Relaxed structures: Fm-3m NaBr(100) on P63/mmc BaAgSb(10-10)

5 cells of NaBr(100) on 2 of BaAgSb(10-10), with [031] along [0001]; the film is strained by +4.0% and −1.1% in the plane and −0.3% along its normal. The learned potential PET-MAD placed the film on the substrate, for up to three pairs of terminations. DFT then relaxed up to 6 Å on each side of the interface, with the rest of the substrate held and the rest of the film rigid, and the same atoms of each slab alone.

The interface (24 Ag, 24 Ba, 35 Br, 35 Na and 24 Sb atoms), relaxed in r2SCAN+rVV10:
142
Lattice="0 9.2083 0 -9.6881 0 0 0 0 60.48" pbc="T T F"
Ag -7.264 6.901 7.262
Ag -2.42 6.901 7.262
Sb -9.686 6.899 8.325
Sb -4.842 6.899 8.325
Ba -7.265 4.609 9.813
Ba -2.421 4.609 9.813
Ba -7.262 9.203 9.811
Ba -2.418 9.203 9.811
Sb -9.685 2.301 11.064
Sb -4.841 2.301 11.064
Ag -4.843 6.907 11.126
Ag 0.001 6.907 11.126
Ag -7.261 2.301 12.547
Ag -2.417 2.301 12.547
Sb -7.266 6.906 12.526
Sb -2.422 6.906 12.526
Ba -4.844 0 13.931
Ba 0 0 13.931
Ba -4.844 4.604 13.931
Ba 0 4.604 13.931
Sb -7.266 2.302 15.329
Sb -2.422 2.302 15.329
Ag -7.266 6.906 15.329
Ag -2.422 6.906 15.329
Ag -4.844 2.302 16.727
Ag 0 2.302 16.727
Sb -4.844 6.906 16.727
Sb 0 6.906 16.727
Ba -7.266 0 18.126
Ba -2.422 0 18.126
Ba -7.266 4.604 18.126
Ba -2.422 4.604 18.126
Sb -4.844 2.302 19.524
Sb 0 2.302 19.524
Ag -4.844 6.906 19.524
Ag 0 6.906 19.524
Ag -7.266 2.302 20.922
Ag -2.422 2.302 20.922
Sb -7.266 6.906 20.922
Sb -2.422 6.906 20.922
Ba -4.844 0 22.321
Ba 0 0 22.321
Ba -4.844 4.604 22.321
Ba 0 4.604 22.321
Sb -7.266 2.302 23.719
Sb -2.422 2.302 23.719
Ag -7.266 6.906 23.719
Ag -2.422 6.906 23.719
Ag -4.844 2.302 25.118
Ag 0 2.302 25.118
Sb -4.844 6.906 25.118
Sb 0 6.906 25.118
Ba -7.266 0 26.516
Ba -2.422 0 26.516
Ba -7.266 4.604 26.516
Ba -2.422 4.604 26.516
Sb -4.844 2.305 27.907
Sb -0.001 2.299 27.908
Ag -4.845 6.898 27.922
Ag -0.001 6.905 27.919
Ag -7.264 2.286 29.287
Ag -2.426 2.315 29.292
Sb -7.263 6.898 29.375
Sb -2.428 6.903 29.375
Ba -9.686 0.001 30.644
Ba -4.843 0.008 30.648
Ba -0.006 4.596 30.634
Ba -4.849 4.581 30.685
Sb -7.268 2.293 32.053
Sb -2.424 2.306 32.06
Ag -4.851 2.245 33.213
Ag -9.686 2.301 33.157
Na -2.901 3.417 35.444
Br -1.997 6.186 35.377
Br -7.902 7.976 35.4
Na -6.991 1.543 35.463
Br -5.829 4.332 35.495
Br -4.065 0.607 35.554
Na -8.754 5.233 35.62
Na -1.135 8.944 35.575
Na -4.958 7.07 35.655
Br -0.101 2.496 35.858
Na -2.033 6.146 38.427
Na -7.867 8.013 38.436
Na -4.005 0.653 38.501
Br -6.891 1.548 38.477
Br -3.005 3.402 38.47
Na -5.888 4.295 38.469
Br -8.803 5.253 38.509
Br -4.949 7.077 38.509
Br -1.095 8.904 38.493
Na -0.104 2.471 38.65
Br -3.98 0.631 41.439
Na -6.886 1.552 41.439
Br -0.105 2.472 41.439
Na -3.011 3.393 41.439
Br -5.918 4.314 41.439
Na -8.824 5.235 41.439
Br -2.042 6.156 41.439
Na -4.949 7.077 41.439
Br -7.855 7.997 41.439
Na -1.073 8.918 41.439
Na -3.98 0.631 44.375
Br -6.886 1.552 44.375
Na -0.105 2.472 44.375
Br -3.011 3.393 44.375
Na -5.918 4.314 44.375
Br -8.824 5.235 44.375
Na -2.042 6.156 44.375
Br -4.949 7.077 44.375
Na -7.855 7.997 44.375
Br -1.073 8.918 44.375
Br -3.98 0.631 47.311
Na -6.886 1.552 47.311
Br -0.105 2.472 47.311
Na -3.011 3.393 47.311
Br -5.918 4.314 47.311
Na -8.824 5.235 47.311
Br -2.042 6.156 47.311
Na -4.949 7.077 47.311
Br -7.855 7.997 47.311
Na -1.073 8.918 47.311
Br -6.886 1.551 50.233
Br -3.01 3.392 50.233
Br -8.823 5.234 50.233
Br -4.948 7.076 50.233
Br -1.073 8.917 50.233
Na -3.966 0.634 50.268
Na -0.09 2.476 50.268
Na -5.903 4.317 50.268
Na -2.028 6.159 50.268
Na -7.841 8.001 50.268
Na -6.878 1.549 53.118
Na -3.003 3.391 53.118
Na -8.816 5.232 53.118
Na -4.94 7.074 53.118
Na -1.065 8.916 53.118
Br -3.974 0.626 53.244
Br -0.098 2.468 53.244
Br -5.911 4.31 53.244
Br -2.036 6.151 53.244
Br -7.849 7.993 53.244

The strained slab of Fm-3m NaBr(100) alone (35 Br and 35 Na atoms), relaxed in r2SCAN+rVV10:
70
Lattice="0 9.2083 0 -9.6881 0 0 0 0 32" pbc="T T F"
Br -3.979 0.619 7.134
Br -0.103 2.461 7.133
Br -5.92 4.301 7.138
Br -2.043 6.144 7.133
Br -7.857 7.986 7.135
Na -6.886 1.541 7.264
Na -3.01 3.384 7.264
Na -8.821 5.226 7.261
Na -4.949 7.066 7.262
Na -1.078 8.91 7.265
Na -3.974 0.618 10.1
Br -6.889 1.539 10.143
Na -0.097 2.458 10.1
Br -3.014 3.381 10.141
Na -5.916 4.304 10.101
Br -8.829 5.224 10.14
Na -2.038 6.143 10.1
Br -4.951 7.065 10.139
Na -7.851 7.986 10.1
Br -1.078 8.908 10.14
Br -3.988 0.625 13.062
Na -6.894 1.546 13.062
Br -0.113 2.467 13.062
Na -3.019 3.388 13.062
Br -5.925 4.308 13.062
Na -8.832 5.229 13.062
Br -2.05 6.15 13.062
Na -4.956 7.071 13.062
Br -7.863 7.992 13.062
Na -1.081 8.912 13.062
Na -3.988 0.625 15.998
Br -6.894 1.546 15.998
Na -0.113 2.467 15.998
Br -3.019 3.388 15.998
Na -5.925 4.308 15.998
Br -8.832 5.229 15.998
Na -2.05 6.15 15.998
Br -4.956 7.071 15.998
Na -7.863 7.992 15.998
Br -1.081 8.912 15.998
Br -3.988 0.625 18.934
Na -6.894 1.546 18.934
Br -0.113 2.467 18.934
Na -3.019 3.388 18.934
Br -5.925 4.308 18.934
Na -8.832 5.229 18.934
Br -2.05 6.15 18.934
Na -4.956 7.071 18.934
Br -7.863 7.992 18.934
Na -1.081 8.912 18.934
Na -3.973 0.628 21.891
Br -6.893 1.545 21.856
Na -0.098 2.47 21.891
Br -3.018 3.387 21.856
Na -5.911 4.311 21.891
Br -8.831 5.228 21.856
Na -2.036 6.153 21.891
Br -4.956 7.07 21.856
Na -7.849 7.995 21.891
Br -1.081 8.912 21.856
Na -6.886 1.544 24.741
Na -3.01 3.385 24.741
Na -8.823 5.227 24.741
Na -4.948 7.069 24.741
Na -1.073 8.91 24.741
Br -3.982 0.621 24.867
Br -0.106 2.462 24.867
Br -5.919 4.304 24.867
Br -2.044 6.146 24.867
Br -7.857 7.987 24.867
